Relaxed structures from a DFT study of Co on Si's site in CoSi (P213)

They can include metastable forms and reference structures, such as a clean host or a free molecule. Learned potentials proposed many of the starting structures, and made any amorphous part.

A periodic cell (Co65Si63, net moment 4.3 μB), relaxed in PBEsol:
128
Lattice="0 8.7707 8.7707 8.7707 0 8.7707 8.7707 8.7707 0" pbc="T T T"
Co 0.628 0.628 0.628
Co 5.027 5.012 0.635
Co 3.719 2.808 1.493
Co 8.133 7.214 1.551
Co 1.493 3.719 2.808
Co 5.994 3.752 2.798
Co 5.933 8.123 2.829
Co 10.313 8.12 2.823
Si 5.035 5.826 2.913
Si 9.443 10.263 2.873
Co 2.808 1.493 3.719
Co 3.723 3.723 3.723
Co 7.221 5.942 3.744
Si 8.079 8.079 3.699
Co 7.211 10.319 3.745
Co 2.798 5.994 3.752
Co 5.012 0.635 5.027
Si 5.826 2.913 5.035
Co 0.635 5.027 5.012
Co 9.41 5.025 5.028
Co 5.028 9.41 5.025
Co 9.413 9.403 5.018
Si 10.341 11.678 5.025
Co 5.092 5.092 5.092
Si 5.903 7.276 5.081
Si 10.278 7.262 5.073
Si 2.913 5.035 5.826
Co 8.123 2.829 5.933
Si 7.276 5.081 5.903
Co 3.744 7.221 5.942
Co 8.143 7.222 5.946
Co 12.515 7.209 5.945
Si 11.642 9.446 5.89
Si 7.275 9.464 5.89
Co 8.159 11.605 5.924
Co 3.752 2.798 5.994
Co 5.942 3.744 7.221
Co 10.319 3.745 7.211
Co 1.551 8.133 7.214
Co 5.946 8.143 7.222
Co 10.329 8.125 7.225
Co 14.708 8.124 7.219
Co 5.945 12.515 7.209
Co 10.335 12.524 7.201
Si 9.465 14.658 7.25
Si 5.081 5.903 7.276
Si 9.464 5.89 7.275
Si 5.073 10.278 7.262
Si 9.468 10.277 7.254
Si 13.852 10.265 7.272
Co 7.214 1.551 8.133
Si 8.079 3.699 8.079
Co 2.829 5.933 8.123
Co 7.222 5.946 8.143
Si 3.699 8.079 8.079
Si 8.087 8.087 8.087
Si 12.468 8.07 8.091
Co 2.823 10.313 8.12
Co 7.225 10.329 8.125
Co 11.595 10.322 8.138
Si 8.091 12.468 8.07
Si 12.468 12.472 8.092
Co 7.219 14.708 8.124
Co 11.605 5.924 8.159
Si 10.263 2.873 9.443
Co 5.025 5.028 9.41
Co 9.403 5.018 9.413
Co 5.018 9.413 9.403
Co 9.408 9.408 9.408
Co 13.792 9.4 9.412
Si 5.89 11.642 9.446
Co 9.412 13.792 9.4
Si 10.274 16.029 9.449
Si 14.658 7.25 9.465
Si 5.89 7.275 9.464
Si 10.277 7.254 9.468
Si 14.658 11.65 9.458
Si 10.277 11.652 9.455
Co 8.12 2.823 10.313
Si 11.678 5.025 10.341
Si 7.262 5.073 10.278
Co 3.745 7.211 10.319
Co 8.125 7.225 10.329
Co 12.524 7.201 10.335
Si 2.873 9.443 10.263
Si 16.029 9.449 10.274
Si 7.254 9.468 10.277
Si 11.652 9.455 10.277
Co 8.138 11.595 10.322
Co 12.517 11.601 10.324
Si 11.649 13.842 10.273
Si 7.272 13.852 10.265
Si 9.446 5.89 11.642
Co 10.322 8.138 11.595
Co 5.924 8.159 11.605
Si 13.842 10.273 11.649
Co 10.324 12.517 11.601
Co 14.708 12.518 11.602
Si 9.458 14.658 11.65
Si 5.025 10.341 11.678
Si 9.455 10.277 11.652
Si 13.841 14.666 11.651
Co 7.209 5.945 12.515
Si 8.07 8.091 12.468
Si 12.472 8.092 12.468
Co 7.201 10.335 12.524
Co 11.601 10.324 12.517
Si 8.092 12.468 12.472
Si 12.468 12.468 12.468
Si 16.85 12.464 12.464
Co 11.602 14.708 12.518
Si 12.464 16.85 12.464
Co 9.4 9.412 13.792
Si 10.273 11.649 13.842
Si 14.666 11.651 13.841
Co 13.794 13.794 13.794
Si 14.655 16.039 13.841
Si 10.265 7.272 13.852
Co 8.124 7.219 14.708
Si 7.25 9.465 14.658
Si 11.65 9.458 14.658
Co 12.518 11.602 14.708
Si 11.651 13.841 14.666
Si 16.039 13.841 14.655
Si 9.449 10.274 16.029
Si 13.841 14.655 16.039
Si 16.849 16.849 16.849
Si 12.464 12.464 16.85

A periodic cell (Co65Si63, net moment 6.3 μB), relaxed in r2SCAN:
128
Lattice="0 8.764 8.764 8.764 0 8.764 8.764 8.764 0" pbc="T T T"
Co 0.625 0.625 0.625
Co 5.016 4.996 0.64
Co 3.708 2.793 1.526
Co 8.127 7.209 1.553
Co 1.526 3.708 2.793
Co 5.979 3.746 2.796
Co 5.931 8.118 2.829
Co 10.308 8.118 2.827
Si 5.052 5.857 2.905
Si 9.421 10.246 2.859
Co 2.793 1.526 3.708
Co 3.744 3.744 3.744
Co 7.216 5.931 3.742
Co 2.796 5.979 3.746
Si 8.073 8.074 3.699
Co 7.207 10.309 3.74
Co 4.996 0.64 5.016
Co 0.64 5.016 4.996
Co 9.405 5.023 5.027
Co 5.027 9.405 5.023
Co 9.416 9.395 5.009
Si 10.311 11.662 5.041
Si 5.857 2.905 5.052
Co 5.092 5.092 5.092
Si 5.905 7.272 5.079
Si 10.275 7.252 5.071
Co 8.118 2.829 5.931
Si 2.905 5.052 5.857
Si 7.272 5.079 5.905
Co 3.742 7.216 5.931
Co 8.137 7.221 5.939
Co 12.506 7.205 5.939
Si 11.633 9.433 5.894
Si 7.267 9.454 5.888
Co 8.144 11.597 5.922
Co 3.746 2.796 5.979
Co 5.931 3.742 7.216
Co 10.309 3.74 7.207
Co 1.553 8.127 7.209
Co 5.939 8.137 7.221
Co 10.318 8.117 7.223
Co 14.695 8.12 7.211
Si 9.455 10.268 7.25
Co 5.939 12.506 7.205
Co 10.331 12.509 7.2
Si 9.454 14.648 7.246
Si 5.079 5.905 7.272
Si 9.454 5.888 7.267
Si 5.071 10.275 7.252
Si 13.839 10.258 7.268
Co 7.209 1.553 8.127
Si 8.074 3.699 8.073
Co 2.829 5.931 8.118
Co 7.221 5.939 8.137
Co 11.597 5.922 8.144
Si 3.699 8.073 8.074
Si 8.083 8.083 8.083
Si 12.459 8.068 8.086
Co 2.827 10.308 8.118
Co 7.223 10.318 8.117
Co 11.587 10.317 8.127
Si 8.086 12.459 8.068
Si 12.462 12.465 8.093
Co 7.211 14.695 8.12
Si 10.246 2.859 9.421
Co 5.023 5.027 9.405
Co 9.395 5.009 9.416
Co 5.009 9.416 9.395
Co 9.405 9.405 9.405
Co 13.781 9.394 9.406
Si 5.894 11.633 9.433
Si 10.272 11.641 9.45
Co 9.406 13.781 9.394
Si 10.266 16.013 9.441
Si 10.268 7.25 9.455
Si 14.648 7.246 9.454
Si 5.888 7.267 9.454
Si 14.647 11.64 9.451
Si 2.859 9.421 10.246
Co 8.118 2.827 10.308
Si 11.662 5.041 10.311
Si 7.252 5.071 10.275
Co 3.74 7.207 10.309
Co 8.117 7.223 10.318
Co 12.509 7.2 10.331
Si 11.641 9.45 10.272
Si 16.013 9.441 10.266
Si 7.25 9.455 10.268
Co 8.127 11.587 10.317
Co 12.507 11.593 10.317
Si 7.268 13.839 10.258
Si 11.639 13.83 10.267
Si 9.433 5.894 11.633
Co 5.922 8.144 11.597
Co 10.317 8.127 11.587
Si 9.45 10.272 11.641
Si 13.83 10.267 11.639
Co 10.317 12.507 11.593
Co 14.693 12.507 11.594
Si 9.451 14.647 11.64
Si 13.829 14.654 11.64
Si 5.041 10.311 11.662
Co 7.205 5.939 12.506
Si 8.068 8.086 12.459
Si 12.465 8.093 12.462
Co 7.2 10.331 12.509
Co 11.593 10.317 12.507
Si 8.093 12.462 12.465
Si 12.461 12.461 12.461
Si 16.826 12.455 12.46
Co 11.594 14.693 12.507
Si 12.46 16.826 12.455
Si 10.258 7.268 13.839
Co 9.394 9.406 13.781
Si 10.267 11.639 13.83
Si 14.654 11.64 13.829
Co 13.784 13.784 13.784
Si 14.646 16.024 13.83
Si 7.246 9.454 14.648
Si 11.64 9.451 14.647
Si 16.024 13.83 14.646
Co 8.12 7.211 14.695
Co 12.507 11.594 14.693
Si 11.64 13.829 14.654
Si 9.441 10.266 16.013
Si 13.83 14.646 16.024
Si 12.455 12.46 16.826
Si 16.837 16.837 16.837

A periodic cell (Co65Si63, net moment 4.7 μB), relaxed in RPBE:
128
Lattice="0 8.9164 8.9164 8.9164 0 8.9164 8.9164 8.9164 0" pbc="T T T"
Co 0.635 0.635 0.635
Co 5.108 5.091 0.643
Co 3.784 2.85 1.52
Co 8.271 7.331 1.581
Co 6.1 3.818 2.841
Co 1.52 3.784 2.85
Co 6.036 8.263 2.873
Co 10.487 8.258 2.866
Si 9.599 10.432 2.92
Si 5.123 5.929 2.961
Co 2.85 1.52 3.784
Co 3.79 3.79 3.79
Co 7.339 6.045 3.81
Co 2.841 6.1 3.818
Si 8.214 8.214 3.76
Co 7.328 10.494 3.811
Co 5.091 0.643 5.108
Si 5.929 2.961 5.123
Co 0.643 5.108 5.091
Co 9.564 5.105 5.108
Co 5.108 9.564 5.105
Co 9.566 9.554 5.099
Si 10.511 11.872 5.11
Co 5.178 5.178 5.178
Si 6.003 7.399 5.167
Si 10.449 7.383 5.159
Si 2.961 5.123 5.929
Co 8.263 2.873 6.036
Si 7.399 5.167 6.003
Co 3.81 7.339 6.045
Co 8.283 7.339 6.049
Co 12.727 7.325 6.048
Si 7.397 9.622 5.988
Si 11.835 9.603 5.989
Co 8.298 11.794 6.026
Co 3.818 2.841 6.1
Co 6.045 3.81 7.339
Co 10.494 3.811 7.328
Co 1.581 8.271 7.331
Co 6.049 8.283 7.339
Co 10.505 8.264 7.343
Co 14.956 8.263 7.335
Co 6.048 12.727 7.325
Co 10.512 12.736 7.317
Si 5.167 6.003 7.399
Si 9.622 5.988 7.397
Si 5.159 10.449 7.383
Si 9.625 10.447 7.375
Si 14.083 10.435 7.395
Si 9.623 14.902 7.371
Si 8.214 3.76 8.214
Si 3.76 8.214 8.214
Si 8.222 8.222 8.222
Si 12.675 8.204 8.226
Si 8.226 12.675 8.204
Si 12.675 12.68 8.229
Co 7.331 1.581 8.271
Co 2.873 6.036 8.263
Co 7.339 6.049 8.283
Co 11.794 6.026 8.298
Co 2.866 10.487 8.258
Co 7.343 10.505 8.264
Co 11.784 10.498 8.278
Co 7.335 14.956 8.263
Si 10.432 2.92 9.599
Co 5.105 5.108 9.564
Co 9.554 5.099 9.566
Si 5.988 7.397 9.622
Si 10.447 7.375 9.625
Si 14.902 7.371 9.623
Co 5.099 9.566 9.554
Co 9.562 9.562 9.562
Co 14.017 9.552 9.565
Si 5.989 11.835 9.603
Si 10.449 11.846 9.613
Si 14.902 11.844 9.616
Co 9.565 14.017 9.552
Si 10.445 16.296 9.607
Si 7.383 5.159 10.449
Si 2.92 9.599 10.432
Si 7.375 9.625 10.447
Si 11.846 9.613 10.449
Si 16.296 9.607 10.445
Si 7.395 14.083 10.435
Si 11.844 14.073 10.444
Co 8.258 2.866 10.487
Si 11.872 5.11 10.511
Co 3.811 7.328 10.494
Co 8.264 7.343 10.505
Co 12.736 7.317 10.512
Co 8.278 11.784 10.498
Co 12.73 11.791 10.5
Si 9.603 5.989 11.835
Co 6.026 8.298 11.794
Co 10.498 8.278 11.784
Si 9.613 10.449 11.846
Si 14.073 10.444 11.844
Co 10.5 12.73 11.791
Co 14.956 12.73 11.792
Si 9.616 14.902 11.844
Si 14.072 14.91 11.845
Si 5.11 10.511 11.872
Co 7.325 6.048 12.727
Si 8.204 8.226 12.675
Si 12.68 8.229 12.675
Co 7.317 10.512 12.736
Co 11.791 10.5 12.73
Si 8.229 12.675 12.68
Si 12.676 12.676 12.676
Si 17.13 12.67 12.671
Co 11.792 14.956 12.73
Si 12.671 17.13 12.67
Co 9.552 9.565 14.017
Co 14.02 14.02 14.02
Si 10.435 7.395 14.083
Si 10.444 11.844 14.073
Si 14.91 11.845 14.072
Si 14.898 16.306 14.072
Si 7.371 9.623 14.902
Si 11.844 9.616 14.902
Si 11.845 14.072 14.91
Si 16.306 14.072 14.898
Co 8.263 7.335 14.956
Co 12.73 11.792 14.956
Si 9.607 10.445 16.296
Si 14.072 14.898 16.306
Si 12.67 12.671 17.13
Si 17.129 17.129 17.129
